Relaxed surfaces of Ca2W3O8 (Cm)

Miller indices refer to the conventional cell with roughly a = 11.5 Å, b = 5.8 Å, c = 5.0 Å, beta = 105.8°. A slab's termination, or an adsorbate's site, needn't be the most stable one. Unless it was free, the lattice is the bulk crystal's, which may come from another functional.

A (100) slab (6 Ca, 24 O and 9 W atoms), relaxed in r2SCAN+U with the first 13 atoms held:
39
Lattice="5.0648 0 0 0 5.8337 0 0 0 31.0234" pbc="T T F"
Ca 1.851 2.917 13.061
O 0.71 1.343 14.262
O 0.71 4.491 14.262
O 3.263 0 14.416
O 3.535 2.917 14.541
W 1.407 0 15.587
W 4.288 1.345 15.584
W 4.288 4.488 15.584
O 2.544 1.3 16.664
O 4.845 2.917 16.672
O 2.544 4.533 16.664
O 5.056 0 17.078
Ca 1.567 2.917 17.963
Ca 0.301 0 7.827
O 4.258 1.572 8.744
O 4.258 4.262 8.744
O 2.083 0 8.883
O 1.692 2.917 8.896
W 2.757 1.588 10.019
W 4.934 2.917 10.045
W 2.757 4.246 10.019
O 3.291 0 11.098
O 0.995 1.6 11.103
O 0.995 4.233 11.103
O 3.503 2.917 11.523
Ca 5.059 0 12.435
Ca 3.422 0 18.634
O 2.259 1.564 19.804
O 2.259 4.27 19.804
O 4.842 2.917 19.942
O 0.032 0 20.11
W 0.783 1.589 21.142
W 2.963 2.917 21.11
W 0.783 4.245 21.142
O 4.093 1.624 22.133
O 4.093 4.21 22.133
O 1.302 0 22.289
O 1.539 2.917 22.619
Ca 3.267 0 23.181

A (010) slab (8 Ca, 32 O and 12 W atoms), relaxed in r2SCAN+U with the first 20 atoms held:
52
Lattice="5.0648 0 0 1.9576 11.1014 0 0 0 26.461" pbc="T T F"
Ca 0.014 0.032 11.772
O 3.291 1.322 11.772
O 1.982 3.453 11.772
Ca 5.362 4.934 11.772
O 1.949 6.468 11.772
W 3.364 7.959 11.772
O 5.221 9.129 11.772
O 4.502 6.882 13.072
W 6.246 7.961 13.117
O 2.667 9.283 13.115
W 2.735 2.41 13.344
O 4.221 3.732 13.346
O 0.991 1.331 13.389
O 3.503 0.917 14.689
W 4.918 2.408 14.689
O 1.709 3.579 14.689
Ca 3.525 5.583 14.689
O 1.738 6.873 14.689
O 5.493 9.004 14.689
Ca 3.808 10.485 14.689
O 1.013 1.395 7.462
O 4.101 3.691 7.454
W 2.64 2.421 7.755
O 3.446 0.931 8.823
W 4.906 2.445 8.841
Ca 3.613 5.67 8.838
Ca 3.783 10.374 8.786
O 1.675 3.665 8.877
O 1.774 6.782 8.979
O 5.481 9.099 8.971
O 0.971 1.394 10.144
O 4.209 3.765 10.176
W 2.726 2.419 10.295
W 6.273 7.959 10.268
O 2.693 9.318 10.41
O 4.503 6.9 10.451
O 0.992 1.349 16.01
O 4.246 3.767 16.051
W 2.761 2.408 16.193
W 6.237 7.97 16.166
O 4.483 6.944 16.317
O 2.656 9.316 16.285
O 3.328 1.231 17.482
O 1.97 3.548 17.49
Ca 0.102 0.12 17.623
O 1.893 6.481 17.638
W 3.352 7.996 17.62
O 5.186 9.216 17.584
Ca 5.336 4.823 17.675
W 6.151 7.972 18.706
O 4.524 6.946 18.999
O 2.547 9.242 19.007

A (110) slab (6 Ca, 24 O and 9 W atoms), relaxed in r2SCAN+U with the first 13 atoms held:
39
Lattice="5.0648 0 0 -1.5536 6.2704 0 0 0 29.521" pbc="T T F"
O 3.291 3.884 12.674
O 0.71 0.479 12.946
Ca 0.014 2.742 13.274
W 2.735 5.578 13.559
O 0.991 4.644 14.101
O 3.263 0.968 14.207
W -0.147 6.202 14.751
O 0.71 1.729 15.324
O 3.503 4.882 15.445
W 4.288 0.559 15.941
Ca 1.851 3.525 16.158
O 0.991 5.854 16.403
O 3.535 2.214 16.847
O 3.235 1.228 7.478
O -0.922 3.978 7.749
Ca 3.376 6.212 8.132
W 2.812 2.719 8.429
O 0.955 1.881 8.885
O 1.722 4.448 9.006
W -0.142 3.472 9.547
O -0.868 5.284 10.118
O 3.495 2.125 10.26
W 2.741 4.112 10.78
Ca 1.818 0.778 10.986
O 0.997 3.121 11.203
O 1.983 5.771 11.671
O 4.833 0.327 17.841
O 0.705 3.22 18.148
Ca 0.064 5.537 18.445
W 4.276 2.034 18.731
O 2.519 1.16 19.327
O 3.252 3.731 19.347
W 1.337 2.726 19.999
O 0.688 4.576 20.472
O -0.116 1.445 20.691
W 4.128 3.457 21.045
Ca 3.366 0.076 21.46
O 2.544 2.41 21.61
O 3.589 4.91 22.055

A (20-1) slab (6 Ca, 24 O and 9 W atoms), relaxed in r2SCAN+U with the first 13 atoms held:
39
Lattice="5.8337 0 0 -2.9168 6.568 0 0 0 27.4622" pbc="T T F"
W 0 4.611 11.79
O 0 2.63 12.733
O 2.917 2.59 13.03
Ca 2.917 6.534 13.196
O -1.3 4.913 13.327
O 1.3 4.913 13.327
W -1.345 3.069 14.225
W 1.345 3.069 14.225
O 1.343 1.157 14.774
O 4.491 1.157 14.774
Ca 0 6.1 15.096
O 2.917 3.691 15.276
O 0 3.921 15.672
O 0 4.777 7.325
W 0 6.433 8.02
Ca 0 2.728 8.683
O 1.568 1.023 8.835
O 4.266 1.023 8.835
O 2.917 5.192 8.879
W -1.42 5.755 10.019
W 1.42 5.755 10.019
O -1.313 3.84 10.428
O 1.313 3.84 10.428
Ca 2.917 2.248 10.831
O 0 0.082 10.974
O 2.917 0.08 11.401
W 0 1.895 16.078
O 2.917 6.518 16.989
O 2.917 0.022 17.264
Ca 2.917 3.832 17.494
O 1.301 2.18 17.606
O 4.533 2.18 17.606
W 1.377 0.253 18.524
W 4.457 0.253 18.524
O -1.504 5.059 18.948
O 1.504 5.059 18.948
Ca 0 3.317 19.199
O 2.917 0.873 19.584
O 0 1.077 19.754
